Relaxed structures from a DFT study of these cases:
- RuO4 adsorbed on amorphous Si2N2O with 1.7 NH2, 3.4 OH and 3.4 NH per nm²
- the reaction O-H* + RuO4 → O-RuO3(OH)* on amorphous Si2N2O with 1.7 NH2, 3.4 OH and 3.4 NH per nm²
- the reaction N-H* + RuO4 → N-RuO3(OH)* on amorphous Si2N2O with 1.7 NH2, 3.4 OH and 3.4 NH per nm²

They can include metastable forms and reference structures, such as a clean host or a free molecule. Learned potentials proposed many of the starting structures, and made any amorphous part.

A slab (H24N38O22RuSi35), relaxed in r2SCAN+rVV10 with the first 43 atoms held:
120
Lattice="10.922 0 0 0.0679 10.7905 0 0 0 30" pbc="T T F"
H 0.708 9.594 6
H 10.115 7.177 6.79
N 0.896 10.101 6.853
H 7.608 5.787 6.981
H 4.85 7.588 7.139
H 3.106 3.447 7.18
H 0.412 4.178 7.15
H 6.426 8.573 7.28
H 3.903 5.499 7.486
H 7.761 3.693 7.649
O 9.733 1.228 7.785
H 4.053 0.94 7.923
N 7.094 8.241 7.956
Si 10.594 10.637 7.956
N 2.712 3.195 8.079
Si 4.576 6.609 8.206
Si 7.427 6.565 8.23
Si 10.137 7.73 8.165
N 9.49 9.339 8.226
N 7.232 0.273 8.261
Si 1.631 9.395 8.302
H 3.095 9.39 8.338
N 7.762 3.068 8.436
Si 1.142 3.917 8.402
H 6.286 0.528 8.525
Si 8.35 1.5 8.583
N 0.922 7.84 8.628
Si 3.59 1.934 8.909
Si 7.85 9.495 8.861
N 6.018 6.035 9.082
N 8.939 6.819 9.06
N 0.775 10.541 9.269
N 3.588 7.161 9.469
O 0.424 2.97 9.571
N 1.164 5.246 9.554
Si 1.85 6.815 9.665
O 4.874 2.335 9.835
O 2.588 1.441 10.069
Si 8.107 3.356 10.133
N 8.503 1.684 10.304
N 9.365 4.446 10.44
Si 9.002 6.091 10.548
Si 0.161 4.258 10.594
Si 1.458 0.439 10.609
N 7.654 9.66 10.612
Si 6.164 5.467 10.729
N 6.687 3.829 10.953
Si 3.832 7.173 11.188
Si 7.767 0.539 11.259
Si 5.566 2.569 11.29
O 10.337 6.614 11.284
N 2.101 7.256 11.346
O 2.449 10.033 11.27
N 7.524 6.309 11.39
O 4.796 5.89 11.497
N 0.435 1.039 11.889
N 6.268 1.113 11.975
O 4.386 8.366 12.148
Si 1.807 8.779 12.069
N 0.136 9.11 12.091
O 4.592 3.368 12.292
N 0.421 4.022 12.319
Si 7.959 9.206 12.319
N 8.797 10.726 12.54
Si 10.424 7.636 12.553
Si 10.465 10.618 12.688
Si 0.836 2.424 12.862
Si 8.007 6.408 13.034
N 8.825 7.913 12.975
N 2.453 2.235 13.328
Si 5.914 0.172 13.448
N 6.626 9.328 13.408
Si 3.686 3.376 13.603
Si 10.74 5.066 13.717
N 0.368 6.73 13.694
N 2.308 8.671 13.722
Si 3.983 8.973 13.664
N 4.301 10.681 13.745
N 8.981 5.153 13.763
O 3.192 4.823 14.116
O 10.896 2.158 14.251
N 6.862 6.449 14.284
O 10.713 10.49 14.326
Si 3.248 1.131 14.411
O 6.59 0.964 14.725
Si 6.444 8.091 14.697
O 6.816 3.683 14.807
Si 1.376 7.654 14.766
N 4.385 2.415 14.869
Si 7.682 5.055 14.984
N 4.777 8.218 14.961
N 0.621 4.561 15.145
Si 0.34 0.908 15.231
Si 6.038 2.364 15.365
H 4.25 7.485 15.43
H 10.811 9.14 15.404
N 2.019 0.693 15.519
Si 2.251 5.007 15.471
H 0.316 3.712 15.592
N 2.342 6.679 15.793
O 0.459 8.485 15.846
O 7.403 8.422 15.983
H 2.215 0.019 16.253
H 7.469 9.342 16.251
H 3.368 3.391 16.467
N 8.047 5.252 16.622
H 9.565 0.986 16.678
O 10.525 1.034 16.669
O 2.82 4.148 16.724
H 2.163 6.891 16.77
H 8.45 6.134 16.908
N 6.363 2.299 17.038
H 8.427 4.483 17.153
H 6.012 1.526 17.584
H 6.282 3.158 17.564
O 9.663 9.323 17.89
O 1.501 9.732 18.131
O 0.45 7.159 18.339
Ru 0.176 8.803 18.605
O 10.917 9.008 20.263

A slab (H24N38O22RuSi35), relaxed in r2SCAN+rVV10 with the first 43 atoms held:
120
Lattice="10.922 0 0 0.0679 10.7905 0 0 0 30" pbc="T T F"
H 0.708 9.594 6
H 10.115 7.177 6.79
N 0.896 10.101 6.853
H 7.608 5.787 6.981
H 4.85 7.588 7.139
H 3.106 3.447 7.18
H 0.412 4.178 7.15
H 6.426 8.573 7.28
H 3.903 5.499 7.486
H 7.761 3.693 7.649
O 9.733 1.228 7.785
H 4.053 0.94 7.923
N 7.094 8.241 7.956
Si 10.594 10.637 7.956
N 2.712 3.195 8.079
Si 4.576 6.609 8.206
Si 7.427 6.565 8.23
Si 10.137 7.73 8.165
N 9.49 9.339 8.226
N 7.232 0.273 8.261
Si 1.631 9.395 8.302
H 3.095 9.39 8.338
N 7.762 3.068 8.436
Si 1.142 3.917 8.402
H 6.286 0.528 8.525
Si 8.35 1.5 8.583
N 0.922 7.84 8.628
Si 3.59 1.934 8.909
Si 7.85 9.495 8.861
N 6.018 6.035 9.082
N 8.939 6.819 9.06
N 0.775 10.541 9.269
N 3.588 7.161 9.469
O 0.424 2.97 9.571
N 1.164 5.246 9.554
Si 1.85 6.815 9.665
O 4.874 2.335 9.835
O 2.588 1.441 10.069
Si 8.107 3.356 10.133
N 8.503 1.684 10.304
N 9.365 4.446 10.44
Si 9.002 6.091 10.548
Si 0.161 4.258 10.594
Si 1.46 0.439 10.609
N 7.653 9.657 10.61
Si 6.164 5.467 10.731
N 6.686 3.828 10.954
Si 3.833 7.175 11.188
Si 7.763 0.538 11.253
Si 5.565 2.566 11.291
O 10.34 6.604 11.286
N 2.103 7.254 11.347
O 2.454 10.034 11.27
N 7.523 6.312 11.391
O 4.796 5.89 11.499
N 0.434 1.04 11.884
N 6.262 1.104 11.962
O 4.386 8.373 12.143
Si 1.808 8.779 12.067
N 0.138 9.106 12.062
O 4.596 3.359 12.306
N 0.419 4.015 12.322
Si 7.963 9.212 12.32
Si 10.43 7.639 12.546
N 8.801 10.729 12.528
Si 10.469 10.61 12.675
Si 0.833 2.413 12.871
Si 8.007 6.422 13.034
N 8.833 7.919 12.967
N 2.452 2.223 13.335
N 6.638 9.338 13.415
Si 5.923 0.181 13.451
Si 3.68 3.367 13.612
Si 10.736 5.069 13.706
N 8.977 5.155 13.75
N 0.362 6.737 13.699
N 2.305 8.672 13.721
Si 3.98 8.974 13.662
N 4.311 10.679 13.764
O 3.17 4.809 14.121
O 10.901 2.135 14.263
N 6.892 6.477 14.308
O 10.728 10.456 14.298
Si 3.244 1.123 14.426
O 6.608 1.018 14.682
Si 6.447 8.124 14.711
O 6.751 3.734 14.825
Si 1.368 7.664 14.779
N 4.366 2.418 14.895
N 4.766 8.192 14.947
Si 7.695 5.052 14.976
N 0.59 4.561 15.147
Si 0.328 0.861 15.228
H 4.257 7.394 15.319
Si 6.026 2.375 15.369
N 2.012 0.667 15.525
Si 2.224 4.992 15.471
H 10.756 9.062 15.537
H 0.293 3.691 15.558
N 2.332 6.661 15.793
O 0.497 8.465 15.907
O 7.346 8.648 15.972
H 2.278 10.739 16.212
H 3.316 3.356 16.451
O 5.151 5.643 16.529
H 9.534 0.836 16.639
N 8.173 5.153 16.604
O 10.49 0.945 16.653
O 2.76 4.104 16.727
H 8.966 5.737 16.836
H 2.172 6.9 16.766
H 7.243 8.183 16.81
N 6.377 2.236 17.031
H 8.211 4.283 17.12
H 6.292 1.323 17.452
H 6.095 2.948 17.69
Ru 5.23 6.026 18.166
O 6.368 7.255 18.407
O 3.723 6.591 18.657
O 5.647 4.655 19.059

A slab (H24N38O22RuSi35), relaxed in r2SCAN+rVV10 with the first 43 atoms held:
120
Lattice="10.922 0 0 0.0679 10.7905 0 0 0 30" pbc="T T F"
H 0.708 9.594 6
H 10.115 7.177 6.79
N 0.896 10.101 6.853
H 7.608 5.787 6.981
H 4.85 7.588 7.139
H 3.106 3.447 7.18
H 0.412 4.178 7.15
H 6.426 8.573 7.28
H 3.903 5.499 7.486
H 7.761 3.693 7.649
O 9.733 1.228 7.785
H 4.053 0.94 7.923
N 7.094 8.241 7.956
Si 10.594 10.637 7.956
N 2.712 3.195 8.079
Si 4.576 6.609 8.206
Si 7.427 6.565 8.23
Si 10.137 7.73 8.165
N 9.49 9.339 8.226
N 7.232 0.273 8.261
Si 1.631 9.395 8.302
H 3.095 9.39 8.338
N 7.762 3.068 8.436
Si 1.142 3.917 8.402
H 6.286 0.528 8.525
Si 8.35 1.5 8.583
N 0.922 7.84 8.628
Si 3.59 1.934 8.909
Si 7.85 9.495 8.861
N 6.018 6.035 9.082
N 8.939 6.819 9.06
N 0.775 10.541 9.269
N 3.588 7.161 9.469
O 0.424 2.97 9.571
N 1.164 5.246 9.554
Si 1.85 6.815 9.665
O 4.874 2.335 9.835
O 2.588 1.441 10.069
Si 8.107 3.356 10.133
N 8.503 1.684 10.304
N 9.365 4.446 10.44
Si 9.002 6.091 10.548
Si 0.161 4.258 10.594
Si 1.458 0.44 10.609
N 7.648 9.659 10.614
Si 6.161 5.465 10.727
N 6.686 3.828 10.955
Si 3.834 7.178 11.19
Si 7.762 0.539 11.256
Si 5.565 2.566 11.292
O 10.337 6.607 11.287
N 2.104 7.258 11.347
O 2.451 10.036 11.274
N 7.521 6.311 11.381
O 4.796 5.891 11.497
N 0.43 1.041 11.883
N 6.264 1.11 11.974
Si 1.805 8.782 12.07
N 0.134 9.108 12.07
O 4.39 8.37 12.153
O 4.594 3.361 12.301
N 0.419 4.016 12.322
Si 7.958 9.217 12.328
Si 10.423 7.64 12.548
N 8.798 10.733 12.535
Si 10.465 10.614 12.678
Si 0.83 2.414 12.869
Si 7.997 6.417 13.02
N 8.823 7.916 12.968
N 2.449 2.226 13.33
N 6.641 9.348 13.439
Si 5.928 0.194 13.471
Si 3.675 3.372 13.604
Si 10.743 5.072 13.704
N 8.979 5.159 13.748
N 0.363 6.738 13.694
N 2.306 8.68 13.724
Si 3.981 8.982 13.667
N 4.314 10.687 13.776
O 3.169 4.82 14.105
O 10.9 2.144 14.264
N 6.856 6.451 14.268
O 10.723 10.466 14.303
Si 3.238 1.13 14.428
O 6.607 1.042 14.704
Si 6.452 8.096 14.703
Si 1.362 7.673 14.777
N 4.356 2.428 14.892
O 6.721 3.77 14.887
Si 7.704 5.061 14.969
N 4.774 8.21 14.962
Si 0.326 0.87 15.232
N 0.597 4.572 15.152
H 4.261 7.417 15.346
Si 6.004 2.39 15.395
N 2.008 0.673 15.526
H 0.318 3.685 15.542
Si 2.237 5.009 15.465
H 10.739 9.07 15.507
N 2.337 6.676 15.782
O 0.456 8.454 15.889
O 7.37 8.486 16.003
H 2.272 10.73 16.201
H 3.329 3.371 16.444
H 7.726 7.718 16.469
N 8.28 5.287 16.552
H 9.535 0.862 16.652
O 10.492 0.959 16.658
O 2.808 4.145 16.716
H 9.252 5.547 16.655
H 2.182 6.919 16.755
N 6.31 2.279 17.068
H 8.017 4.621 17.264
O 3.006 9.11 17.45
H 6.221 1.369 17.497
O 5.561 10.167 17.497
H 5.935 2.989 17.681
O 5.186 7.435 17.807
Ru 4.553 8.966 18.113
O 4.45 9.163 19.78

A slab (H24N38O22RuSi35), relaxed in r2SCAN+rVV10 with the first 43 atoms held:
120
Lattice="10.922 0 0 0.0679 10.7905 0 0 0 30" pbc="T T F"
H 0.708 9.594 6
H 10.115 7.177 6.79
N 0.896 10.101 6.853
H 7.608 5.787 6.981
H 4.85 7.588 7.139
H 3.106 3.447 7.18
H 0.412 4.178 7.15
H 6.426 8.573 7.28
H 3.903 5.499 7.486
H 7.761 3.693 7.649
O 9.733 1.228 7.785
H 4.053 0.94 7.923
N 7.094 8.241 7.956
Si 10.594 10.637 7.956
N 2.712 3.195 8.079
Si 4.576 6.609 8.206
Si 7.427 6.565 8.23
Si 10.137 7.73 8.165
N 9.49 9.339 8.226
N 7.232 0.273 8.261
Si 1.631 9.395 8.302
H 3.095 9.39 8.338
N 7.762 3.068 8.436
Si 1.142 3.917 8.402
H 6.286 0.528 8.525
Si 8.35 1.5 8.583
N 0.922 7.84 8.628
Si 3.59 1.934 8.909
Si 7.85 9.495 8.861
N 6.018 6.035 9.082
N 8.939 6.819 9.06
N 0.775 10.541 9.269
N 3.588 7.161 9.469
O 0.424 2.97 9.571
N 1.164 5.246 9.554
Si 1.85 6.815 9.665
O 4.874 2.335 9.835
O 2.588 1.441 10.069
Si 8.107 3.356 10.133
N 8.503 1.684 10.304
N 9.365 4.446 10.44
Si 9.002 6.091 10.548
Si 0.161 4.258 10.594
Si 1.458 0.441 10.608
N 7.651 9.657 10.614
Si 6.162 5.467 10.73
N 6.686 3.828 10.954
Si 3.834 7.179 11.187
Si 7.763 0.537 11.254
Si 5.566 2.565 11.292
O 10.339 6.607 11.286
N 2.103 7.257 11.346
O 2.451 10.036 11.268
N 7.523 6.311 11.387
O 4.797 5.893 11.5
N 0.433 1.042 11.884
N 6.264 1.105 11.967
O 4.388 8.38 12.137
Si 1.806 8.782 12.065
N 0.135 9.109 12.067
O 4.599 3.361 12.306
N 0.424 4.018 12.321
Si 7.957 9.213 12.33
Si 10.426 7.641 12.546
N 8.798 10.731 12.534
Si 10.466 10.614 12.677
Si 0.835 2.416 12.868
Si 8.006 6.418 13.028
N 8.829 7.917 12.97
N 2.453 2.229 13.333
N 6.638 9.338 13.437
Si 5.926 0.184 13.46
Si 3.682 3.374 13.611
Si 10.745 5.072 13.703
N 8.984 5.153 13.745
N 0.365 6.74 13.697
N 2.305 8.683 13.717
Si 3.982 8.981 13.657
N 4.312 10.688 13.763
O 3.174 4.819 14.117
O 10.903 2.146 14.263
N 6.885 6.456 14.293
O 10.725 10.469 14.303
Si 3.245 1.13 14.425
O 6.61 1.027 14.69
Si 6.438 8.095 14.72
Si 1.368 7.676 14.773
N 4.362 2.427 14.898
O 6.749 3.741 14.879
N 4.763 8.199 14.939
Si 7.711 5.048 14.973
Si 0.329 0.875 15.23
N 0.599 4.572 15.152
Si 6.014 2.372 15.39
H 4.238 7.439 15.365
N 2.012 0.679 15.525
H 0.316 3.688 15.546
Si 2.235 5.014 15.468
H 10.775 9.096 15.507
N 2.335 6.68 15.787
O 0.484 8.472 15.892
O 7.304 8.528 16.041
H 2.28 10.76 16.221
H 3.312 3.374 16.466
H 7.699 7.802 16.535
N 8.291 5.211 16.566
H 9.541 0.864 16.654
O 10.498 0.963 16.658
O 2.795 4.153 16.734
H 9.233 5.561 16.688
O 5.278 5.696 16.65
H 2.184 6.922 16.761
N 6.326 2.2 17.058
H 8.115 4.451 17.209
H 6.314 1.26 17.428
H 5.922 2.836 17.731
Ru 5.058 5.911 18.307
O 3.61 6.724 18.593
O 6.333 6.837 18.893
O 5.068 4.41 19.079

A slab (H24N38O22RuSi35), relaxed in r2SCAN+rVV10 with the first 43 atoms held:
120
Lattice="10.922 0 0 0.0679 10.7905 0 0 0 30" pbc="T T F"
H 0.708 9.594 6
H 10.115 7.177 6.79
N 0.896 10.101 6.853
H 7.608 5.787 6.981
H 4.85 7.588 7.139
H 3.106 3.447 7.18
H 0.412 4.178 7.15
H 6.426 8.573 7.28
H 3.903 5.499 7.486
H 7.761 3.693 7.649
O 9.733 1.228 7.785
H 4.053 0.94 7.923
N 7.094 8.241 7.956
Si 10.594 10.637 7.956
N 2.712 3.195 8.079
Si 4.576 6.609 8.206
Si 7.427 6.565 8.23
Si 10.137 7.73 8.165
N 9.49 9.339 8.226
N 7.232 0.273 8.261
Si 1.631 9.395 8.302
H 3.095 9.39 8.338
N 7.762 3.068 8.436
Si 1.142 3.917 8.402
H 6.286 0.528 8.525
Si 8.35 1.5 8.583
N 0.922 7.84 8.628
Si 3.59 1.934 8.909
Si 7.85 9.495 8.861
N 6.018 6.035 9.082
N 8.939 6.819 9.06
N 0.775 10.541 9.269
N 3.588 7.161 9.469
O 0.424 2.97 9.571
N 1.164 5.246 9.554
Si 1.85 6.815 9.665
O 4.874 2.335 9.835
O 2.588 1.441 10.069
Si 8.107 3.356 10.133
N 8.503 1.684 10.304
N 9.365 4.446 10.44
Si 9.002 6.091 10.548
Si 0.161 4.258 10.594
Si 1.459 0.44 10.607
N 7.658 9.655 10.612
Si 6.166 5.47 10.733
N 6.687 3.83 10.954
Si 3.835 7.177 11.186
Si 7.766 0.535 11.255
Si 5.568 2.565 11.289
O 10.34 6.616 11.277
N 2.104 7.259 11.345
O 2.454 10.038 11.269
N 7.526 6.313 11.401
O 4.798 5.893 11.501
N 0.432 1.039 11.884
N 6.265 1.104 11.962
O 4.389 8.377 12.137
Si 1.814 8.783 12.065
N 0.143 9.111 12.088
O 4.597 3.36 12.3
N 0.427 4.017 12.315
Si 7.959 9.206 12.324
Si 10.434 7.635 12.545
N 8.799 10.727 12.537
Si 10.465 10.617 12.681
Si 0.838 2.418 12.86
Si 8.013 6.42 13.048
N 8.84 7.92 12.982
N 2.453 2.221 13.326
N 6.635 9.33 13.421
Si 5.928 0.179 13.453
Si 3.68 3.369 13.604
N 8.99 5.149 13.75
Si 10.747 5.059 13.705
N 0.38 6.721 13.68
N 2.314 8.675 13.717
Si 3.992 8.972 13.66
N 4.313 10.681 13.763
O 3.174 4.815 14.109
O 10.894 2.159 14.248
N 6.923 6.479 14.343
O 10.72 10.492 14.321
Si 3.248 1.126 14.421
O 6.613 1.026 14.681
Si 1.387 7.646 14.75
Si 6.441 8.114 14.743
O 6.725 3.755 14.841
N 4.364 2.421 14.887
N 4.768 8.192 14.946
Si 7.727 5.036 14.995
N 0.611 4.562 15.147
Si 0.334 0.914 15.233
H 10.886 9.195 15.336
Si 6.02 2.38 15.366
H 4.24 7.451 15.401
N 2.012 0.696 15.529
Si 2.244 4.999 15.471
H 0.284 3.73 15.608
N 2.341 6.671 15.785
O 0.442 8.482 15.806
O 7.175 8.61 16.11
H 8.129 8.545 16.203
H 2.21 0.038 16.276
H 3.335 3.367 16.453
N 8.279 5.058 16.586
H 9.548 0.941 16.662
O 10.507 1.016 16.664
O 2.818 4.143 16.723
H 2.2 6.903 16.762
H 9.111 5.562 16.853
N 6.351 2.237 17.035
H 8.111 4.258 17.177
H 6.28 1.315 17.442
H 5.979 2.924 17.675
O 9.56 9.232 17.736
O 0.314 7.04 18.205
O 1.386 9.618 18.15
Ru 10.956 8.677 18.507
O 10.683 8.825 20.158

A slab (H24N38O22RuSi35), relaxed in r2SCAN+rVV10 with the first 43 atoms held:
120
Lattice="10.922 0 0 0.0679 10.7905 0 0 0 30" pbc="T T F"
H 0.708 9.594 6
H 10.115 7.177 6.79
N 0.896 10.101 6.853
H 7.608 5.787 6.981
H 4.85 7.588 7.139
H 3.106 3.447 7.18
H 0.412 4.178 7.15
H 6.426 8.573 7.28
H 3.903 5.499 7.486
H 7.761 3.693 7.649
O 9.733 1.228 7.785
H 4.053 0.94 7.923
N 7.094 8.241 7.956
Si 10.594 10.637 7.956
N 2.712 3.195 8.079
Si 4.576 6.609 8.206
Si 7.427 6.565 8.23
Si 10.137 7.73 8.165
N 9.49 9.339 8.226
N 7.232 0.273 8.261
Si 1.631 9.395 8.302
H 3.095 9.39 8.338
N 7.762 3.068 8.436
Si 1.142 3.917 8.402
H 6.286 0.528 8.525
Si 8.35 1.5 8.583
N 0.922 7.84 8.628
Si 3.59 1.934 8.909
Si 7.85 9.495 8.861
N 6.018 6.035 9.082
N 8.939 6.819 9.06
N 0.775 10.541 9.269
N 3.588 7.161 9.469
O 0.424 2.97 9.571
N 1.164 5.246 9.554
Si 1.85 6.815 9.665
O 4.874 2.335 9.835
O 2.588 1.441 10.069
Si 8.107 3.356 10.133
N 8.503 1.684 10.304
N 9.365 4.446 10.44
Si 9.002 6.091 10.548
Si 0.161 4.258 10.594
Si 1.454 0.444 10.609
N 7.651 9.659 10.616
Si 6.159 5.465 10.726
N 6.685 3.828 10.954
Si 3.833 7.182 11.187
Si 7.763 0.539 11.258
Si 5.565 2.564 11.294
O 10.333 6.608 11.295
N 2.101 7.26 11.346
O 2.444 10.038 11.27
N 7.522 6.31 11.376
O 4.795 5.895 11.498
N 0.427 1.043 11.888
N 6.266 1.109 11.976
O 4.389 8.385 12.133
Si 1.797 8.784 12.064
N 0.126 9.111 12.072
O 4.601 3.363 12.309
N 0.423 4.019 12.324
Si 7.954 9.216 12.331
N 8.793 10.733 12.541
Si 10.418 7.644 12.554
Si 10.461 10.617 12.685
Si 0.832 2.415 12.874
Si 7.998 6.41 13.012
N 8.816 7.914 12.976
N 2.453 2.228 13.325
N 6.637 9.34 13.445
Si 5.932 0.194 13.477
Si 3.671 3.379 13.605
Si 3.977 8.99 13.648
Si 10.755 5.081 13.704
N 8.994 5.168 13.749
N 0.367 6.749 13.699
N 2.302 8.691 13.715
N 4.315 10.693 13.761
O 3.168 4.826 14.107
N 6.836 6.418 14.239
O 10.911 2.147 14.276
O 10.72 10.472 14.311
Si 3.245 1.132 14.421
O 6.597 1.047 14.712
Si 6.422 8.059 14.68
Si 1.37 7.684 14.775
N 4.352 2.438 14.898
O 6.835 3.701 14.864
N 4.758 8.185 14.92
Si 7.72 5.057 14.957
Si 0.332 0.871 15.244
N 0.597 4.584 15.159
Si 5.991 2.405 15.397
H 4.211 7.465 15.39
N 2.02 0.679 15.52
H 0.34 3.679 15.522
Si 2.239 5.022 15.469
H 10.776 9.101 15.506
N 2.346 6.691 15.781
O 0.485 8.479 15.895
O 7.314 8.386 16.025
H 2.299 10.781 16.234
H 7.767 7.603 16.382
H 3.392 3.435 16.452
N 8.281 5.4 16.53
O 10.531 0.958 16.68
O 2.798 4.155 16.719
H 9.282 5.467 16.666
H 9.635 0.614 16.785
H 2.21 6.93 16.757
O 5.352 10.148 17.006
N 6.079 2.456 17.093
H 7.827 4.998 17.336
O 8.1 10.62 17.443
H 6.959 2.446 17.584
H 5.341 2.089 17.673
Ru 6.646 10.036 18.082
O 6.8 8.481 18.71
O 6.191 0.24 19.387

A slab (H24N38O18Si35), relaxed in r2SCAN+rVV10 with the first 43 atoms held:
115
Lattice="10.922 0 0 0.0679 10.7905 0 0 0 30" pbc="T T F"
H 0.708 9.594 6
H 10.115 7.177 6.79
N 0.896 10.101 6.853
H 7.608 5.787 6.981
H 4.85 7.588 7.139
H 3.106 3.447 7.18
H 0.412 4.178 7.15
H 6.426 8.573 7.28
H 3.903 5.499 7.486
H 7.761 3.693 7.649
O 9.733 1.228 7.785
H 4.053 0.94 7.923
N 7.094 8.241 7.956
Si 10.594 10.637 7.956
N 2.712 3.195 8.079
Si 4.576 6.609 8.206
Si 7.427 6.565 8.23
Si 10.137 7.73 8.165
N 9.49 9.339 8.226
N 7.232 0.273 8.261
Si 1.631 9.395 8.302
H 3.095 9.39 8.338
N 7.762 3.068 8.436
Si 1.142 3.917 8.402
H 6.286 0.528 8.525
Si 8.35 1.5 8.583
N 0.922 7.84 8.628
Si 3.59 1.934 8.909
Si 7.85 9.495 8.861
N 6.018 6.035 9.082
N 8.939 6.819 9.06
N 0.775 10.541 9.269
N 3.588 7.161 9.469
O 0.424 2.97 9.571
N 1.164 5.246 9.554
Si 1.85 6.815 9.665
O 4.874 2.335 9.835
O 2.588 1.441 10.069
Si 8.107 3.356 10.133
N 8.503 1.684 10.304
N 9.365 4.446 10.44
Si 9.002 6.091 10.548
Si 0.161 4.258 10.594
Si 1.458 0.44 10.609
N 7.653 9.657 10.609
Si 6.163 5.466 10.73
N 6.686 3.828 10.953
Si 3.832 7.171 11.187
Si 7.765 0.536 11.253
Si 5.566 2.566 11.29
O 10.336 6.607 11.292
N 2.101 7.254 11.347
O 2.45 10.034 11.268
N 7.525 6.306 11.393
O 4.793 5.884 11.496
N 0.431 1.04 11.886
N 6.265 1.108 11.964
O 4.391 8.368 12.138
Si 1.805 8.78 12.065
N 0.134 9.108 12.071
O 4.601 3.354 12.31
N 0.422 4.02 12.322
Si 7.957 9.209 12.318
N 8.795 10.728 12.534
Si 10.425 7.64 12.553
Si 10.463 10.613 12.678
Si 0.83 2.419 12.869
Si 8.006 6.414 13.037
N 8.825 7.917 12.974
N 2.448 2.228 13.328
Si 5.919 0.18 13.445
N 6.627 9.333 13.409
Si 3.678 3.367 13.611
Si 10.754 5.073 13.715
N 0.368 6.743 13.702
N 2.309 8.68 13.715
Si 3.985 8.974 13.653
N 4.307 10.682 13.744
N 8.994 5.162 13.768
O 3.193 4.816 14.12
O 10.901 2.145 14.263
N 6.871 6.446 14.293
O 10.709 10.467 14.308
Si 3.238 1.119 14.407
O 6.591 1.003 14.703
Si 6.441 8.088 14.695
O 6.795 3.699 14.817
Si 1.379 7.672 14.777
N 4.357 2.407 14.891
N 4.772 8.21 14.948
Si 7.717 5.035 14.977
N 0.625 4.567 15.146
Si 0.334 0.873 15.223
Si 6.004 2.385 15.369
H 4.24 7.466 15.396
N 2.014 0.651 15.506
Si 2.255 5.011 15.475
H 10.773 9.074 15.529
H 0.297 3.735 15.609
N 2.36 6.683 15.78
O 0.515 8.481 15.904
O 7.37 8.466 15.993
H 2.269 10.682 16.152
H 7.32 9.388 16.259
H 3.413 3.441 16.507
H 9.555 0.954 16.638
N 8.283 5.086 16.573
O 10.515 0.967 16.661
O 2.806 4.16 16.74
H 8.943 5.817 16.804
H 2.216 6.92 16.755
N 6.173 2.41 17.063
H 7.604 4.989 17.315
H 7.059 2.658 17.474
H 5.669 1.765 17.651

A slab (H24N38O22RuSi35), relaxed in r2SCAN+rVV10 with the first 43 atoms held:
120
Lattice="10.922 0 0 0.0679 10.7905 0 0 0 30" pbc="T T F"
H 0.708 9.594 6
H 10.115 7.177 6.79
N 0.896 10.101 6.853
H 7.608 5.787 6.981
H 4.85 7.588 7.139
H 3.106 3.447 7.18
H 0.412 4.178 7.15
H 6.426 8.573 7.28
H 3.903 5.499 7.486
H 7.761 3.693 7.649
O 9.733 1.228 7.785
H 4.053 0.94 7.923
N 7.094 8.241 7.956
Si 10.594 10.637 7.956
N 2.712 3.195 8.079
Si 4.576 6.609 8.206
Si 7.427 6.565 8.23
Si 10.137 7.73 8.165
N 9.49 9.339 8.226
N 7.232 0.273 8.261
Si 1.631 9.395 8.302
H 3.095 9.39 8.338
N 7.762 3.068 8.436
Si 1.142 3.917 8.402
H 6.286 0.528 8.525
Si 8.35 1.5 8.583
N 0.922 7.84 8.628
Si 3.59 1.934 8.909
Si 7.85 9.495 8.861
N 6.018 6.035 9.082
N 8.939 6.819 9.06
N 0.775 10.541 9.269
N 3.588 7.161 9.469
O 0.424 2.97 9.571
N 1.164 5.246 9.554
Si 1.85 6.815 9.665
O 4.874 2.335 9.835
O 2.588 1.441 10.069
Si 8.107 3.356 10.133
N 8.503 1.684 10.304
N 9.365 4.446 10.44
Si 9.002 6.091 10.548
Si 0.161 4.258 10.594
Si 1.452 0.444 10.611
N 7.658 9.657 10.612
Si 6.163 5.468 10.73
N 6.687 3.83 10.952
Si 3.83 7.179 11.187
Si 7.767 0.538 11.258
Si 5.566 2.569 11.288
O 10.331 6.619 11.291
N 2.099 7.261 11.345
O 2.442 10.035 11.273
N 7.526 6.311 11.387
O 4.799 5.899 11.5
N 0.426 1.039 11.895
N 6.262 1.106 11.962
O 4.385 8.377 12.142
Si 1.794 8.783 12.068
N 0.126 9.115 12.101
O 4.592 3.372 12.285
N 0.418 4.023 12.321
Si 7.96 9.204 12.316
N 8.789 10.725 12.546
Si 10.422 7.638 12.564
Si 10.46 10.623 12.708
Si 0.83 2.423 12.871
Si 8.014 6.404 13.028
N 8.822 7.914 12.987
N 2.454 2.232 13.306
Si 5.92 0.179 13.445
N 6.626 9.324 13.409
Si 3.675 3.383 13.588
Si 3.964 8.993 13.648
Si 10.747 5.066 13.723
N 0.37 6.735 13.702
N 2.299 8.68 13.718
N 4.307 10.687 13.748
N 8.985 5.161 13.771
O 3.177 4.831 14.095
O 10.902 2.158 14.261
N 6.847 6.428 14.255
O 10.689 10.497 14.35
Si 3.244 1.14 14.405
O 6.598 1 14.69
O 6.767 3.68 14.738
Si 6.415 8.059 14.658
Si 1.373 7.666 14.783
N 4.359 2.433 14.869
N 4.754 8.188 14.927
Si 7.675 5.011 14.965
N 0.63 4.563 15.147
Si 0.334 0.914 15.261
Si 6.004 2.369 15.357
H 4.203 7.485 15.422
N 2.024 0.691 15.503
Si 2.259 5.012 15.467
H 10.857 9.156 15.482
H 0.275 3.771 15.658
N 2.363 6.683 15.786
H 8.437 10.024 15.791
O 0.499 8.483 15.891
O 7.323 8.387 15.978
H 2.236 0.037 16.247
H 3.308 3.35 16.442
N 8.097 5.095 16.582
O 10.579 1.039 16.708
O 2.847 4.159 16.716
O 8.361 10.442 16.665
H 9.693 0.655 16.85
H 2.211 6.917 16.762
N 6.2 2.296 17.037
H 8.613 5.852 16.997
H 7.797 4.386 17.233
O 5.396 9.463 17.316
H 6.804 1.636 17.502
Ru 7.052 9.38 17.629
H 5.583 2.766 17.678
O 7.451 8.039 18.561
O 7.275 10.673 18.717
